Relaxed crystal structures

K2Li3FeO4 (P21/c), relaxed in r2SCAN:
{"group": "P2_1/c", "cell": {"a": 5.536, "b": 8.734, "c": 10.964, "beta": 111.38}, "sites": [["K", "4e", 0.2032, 0.0072, 0.361], ["K", "4e", 0.2186, 0.2261, 0.6079], ["Li", "4e", 0.1205, 0.738, 0.7004], ["Li", "4e", 0.1272, 0.0072, 0.9292], ["Li", "4e", 0.4037, 0.5336, 0.2972], ["Fe", "4e", 0.4001, 0.7124, 0.5631], ["O", "4e", 0.2422, 0.5495, 0.6224], ["O", "4e", 0.2423, 0.1756, 0.855], ["O", "4e", 0.2655, 0.6897, 0.3793], ["O", "4e", 0.2802, 0.6064, 0.1154]]}

LiLa2FeO6 (R-3), relaxed in r2SCAN:
{"group": "R-3", "cell": {"a": 5.447, "c": 13.093}, "sites": [["La", "6c", 0, 0, 0.2503], ["Li", "3b", 0, 0, 0.5], ["Fe", "3a", 0, 0, 0], ["O", "18f", 0.1092, 0.315, 0.0803]]}

LiLa2OsO6 (P21/c), relaxed in r2SCAN:
{"group": "P2_1/n", "cell": {"a": 5.563, "b": 5.686, "c": 7.872, "beta": 89.84}, "sites": [["La", "4e", 0.9906, 0.0489, 0.2489], ["Li", "2c", 0.5, 0, 0.5], ["Os", "2b", 0.5, 0, 0], ["O", "4e", 0.0826, 0.4784, 0.2579], ["O", "4e", 0.6942, 0.2826, 0.0451], ["O", "4e", 0.784, 0.8034, 0.0423]]}

Li3Mg2OsO6 (Fddd), relaxed in r2SCAN:
{"group": "Fddd", "origin": 2, "cell": {"a": 5.765, "b": 8.671, "c": 17.319}, "sites": [["Os", "8a", 0.125, 0.125, 0.125], ["Li", "8b", 0.125, 0.625, 0.125], ["Li", "16g", 0.125, 0.125, 0.2924], ["Mg", "16g", 0.125, 0.625, 0.29], ["O", "16f", 0.125, 0.3529, 0.125], ["O", "32h", 0.1191, 0.3854, 0.2947]]}

Li2OsNbO6 (R3), relaxed in r2SCAN:
{"group": "R3", "cell": {"a": 5.105, "c": 13.627}, "sites": [["Os", "3a", 0, 0, 0.986], ["Nb", "3a", 0, 0, 0.4886], ["Li", "3a", 0, 0, 0.2732], ["Li", "3a", 0, 0, 0.7693], ["O", "9b", 0.0452, 0.3354, 0.0633], ["O", "9b", 0.6563, 0.9523, 0.5643]]}

Li2OsNbO6 (R3), relaxed in HSE06:
{"group": "R3", "cell": {"a": 5.098, "c": 13.573}, "sites": [["Os", "3a", 0, 0, 0.986], ["Nb", "3a", 0, 0, 0.4887], ["Li", "3a", 0, 0, 0.2724], ["Li", "3a", 0, 0, 0.7668], ["O", "9b", 0.048, 0.3357, 0.0632], ["O", "9b", 0.6575, 0.9499, 0.5643]]}

Li2OsVO6 (R3), relaxed in r2SCAN:
{"group": "R3", "cell": {"a": 4.984, "c": 13.251}, "sites": [["Os", "3a", 0, 0, 0.986], ["V", "3a", 0, 0, 0.4928], ["Li", "3a", 0, 0, 0.2794], ["Li", "3a", 0, 0, 0.7685], ["O", "9b", 0.0494, 0.3426, 0.0603], ["O", "9b", 0.6694, 0.9544, 0.5588]]}

LiOsWO6 (R3), relaxed in r2SCAN:
{"group": "R3", "cell": {"a": 5.108, "c": 13.294}, "sites": [["Os", "3a", 0, 0, 0.986], ["W", "3a", 0, 0, 0.4863], ["Li", "3a", 0, 0, 0.7651], ["O", "9b", 0.0542, 0.3342, 0.0683], ["O", "9b", 0.6641, 0.9232, 0.5653]]}

LiLa2RuO6 (P21/c), relaxed in r2SCAN:
{"group": "P2_1/n", "cell": {"a": 5.548, "b": 5.649, "c": 7.839, "beta": 89.94}, "sites": [["La", "4e", 0.9915, 0.047, 0.2489], ["Li", "2c", 0.5, 0, 0.5], ["Ru", "2b", 0.5, 0, 0], ["O", "4e", 0.0799, 0.4804, 0.2582], ["O", "4e", 0.6961, 0.2815, 0.0435], ["O", "4e", 0.7819, 0.8019, 0.0411]]}

Li2WTcO6 (R3), relaxed in r2SCAN:
{"group": "R3", "cell": {"a": 5.083, "c": 13.541}, "sites": [["Tc", "3a", 0, 0, 0.986], ["W", "3a", 0, 0, 0.4863], ["Li", "3a", 0, 0, 0.2719], ["Li", "3a", 0, 0, 0.7692], ["O", "9b", 0.0504, 0.3458, 0.0659], ["O", "9b", 0.6683, 0.9567, 0.5622]]}

LiOsWO6 (P42nm), relaxed in r2SCAN:
{"group": "P4_2nm", "cell": {"a": 4.692, "c": 8.88}, "sites": [["Os", "2a", 0, 0, 0], ["W", "2a", 0, 0, 0.3434], ["Li", "2a", 0, 0, 0.6738], ["O", "4c", 0.292, 0.292, 0.9871], ["O", "4c", 0.2903, 0.2903, 0.351], ["O", "4c", 0.3168, 0.3168, 0.6718]]}

LiOsWO6 (P312), relaxed in r2SCAN:
{"group": "P312", "cell": {"a": 4.9, "c": 4.422}, "sites": [["Os", "1a", 0, 0, 0], ["W", "1d", "1/3", "2/3", 0.5], ["Li", "1e", "2/3", "1/3", 0], ["O", "6l", 0.3107, 0.3351, 0.25]]}

LiOsWO6 (P-31c), relaxed in r2SCAN:
{"group": "P-31c", "cell": {"a": 4.957, "c": 8.767}, "sites": [["Os", "2b", 0, 0, 0], ["Li", "2c", "1/3", "2/3", 0.25], ["W", "2d", "2/3", "1/3", 0.25], ["O", "12i", 0.3364, 0.0323, 0.1256]]}

LiOsWO6 (P321), relaxed in r2SCAN:
{"group": "P321", "cell": {"a": 8.478, "c": 4.432}, "sites": [["Li", "1a", 0, 0, 0], ["Li", "2d", "1/3", "2/3", 0.5009], ["W", "3e", 0.3425, 0, 0], ["Os", "3f", 0.6752, 0, 0.5], ["O", "6g", 0.122, 0.8836, 0.7597], ["O", "6g", 0.4478, 0.5434, 0.7496], ["O", "6g", 0.2177, 0.7894, 0.2554]]}

LiOsWO6 (P321), relaxed in HSE06:
{"group": "P321", "cell": {"a": 8.459, "c": 4.421}, "sites": [["Li", "1a", 0, 0, 0], ["Li", "2d", "1/3", "2/3", 0.499], ["W", "3e", 0.3434, 0, 0], ["Os", "3f", 0.6761, 0, 0.5], ["O", "6g", 0.1228, 0.8835, 0.7602], ["O", "6g", 0.4488, 0.5435, 0.7496], ["O", "6g", 0.2181, 0.7905, 0.2554]]}

LiOsMoO6 (P321), relaxed in r2SCAN:
{"group": "P321", "cell": {"a": 8.461, "c": 4.427}, "sites": [["Li", "1a", 0, 0, 0], ["Li", "2d", "1/3", "2/3", 0.5002], ["Mo", "3e", 0.3429, 0, 0], ["Os", "3f", 0.6756, 0, 0.5], ["O", "6g", 0.1206, 0.8823, 0.7587], ["O", "6g", 0.4472, 0.5423, 0.7493], ["O", "6g", 0.2163, 0.7882, 0.2552]]}

LiOsWO6 (Pbcn), relaxed in r2SCAN:
{"group": "Pbcn", "cell": {"a": 4.525, "b": 17.088, "c": 5.057}, "sites": [["Os", "4c", 0, 0.0477, 0.25], ["Li", "4c", 0, 0.394, 0.25], ["W", "4c", 0, 0.71, 0.25], ["O", "8d", 0.2609, 0.1293, 0.3847], ["O", "8d", 0.2801, 0.4658, 0.4277], ["O", "8d", 0.2552, 0.7838, 0.4393]]}

LiOsWO6 (P-421m), relaxed in r2SCAN:
{"group": "P-42_1m", "cell": {"a": 4.664, "c": 8.957}, "sites": [["Os", "2c", 0, 0.5, 0.0728], ["W", "2c", 0, 0.5, 0.4128], ["Li", "2c", 0, 0.5, 0.7515], ["O", "4e", 0.2921, 0.7921, 0.0732], ["O", "4e", 0.2889, 0.7889, 0.4368], ["O", "4e", 0.3154, 0.8154, 0.7471]]}

LiOsWO6 (Cmmm), relaxed in r2SCAN:
{"group": "Cmmm", "cell": {"a": 6.663, "b": 6.598, "c": 8.912}, "sites": [["Li", "2a", 0, 0, 0], ["Li", "2c", 0.5, 0, 0.5], ["Os", "4k", 0, 0, 0.3284], ["W", "4l", 0, 0.5, 0.1716], ["O", "4g", 0.3175, 0, 0], ["O", "8o", 0.2936, 0, 0.3147], ["O", "4j", 0, 0.1782, 0.5], ["O", "8n", 0, 0.2093, 0.1769]]}
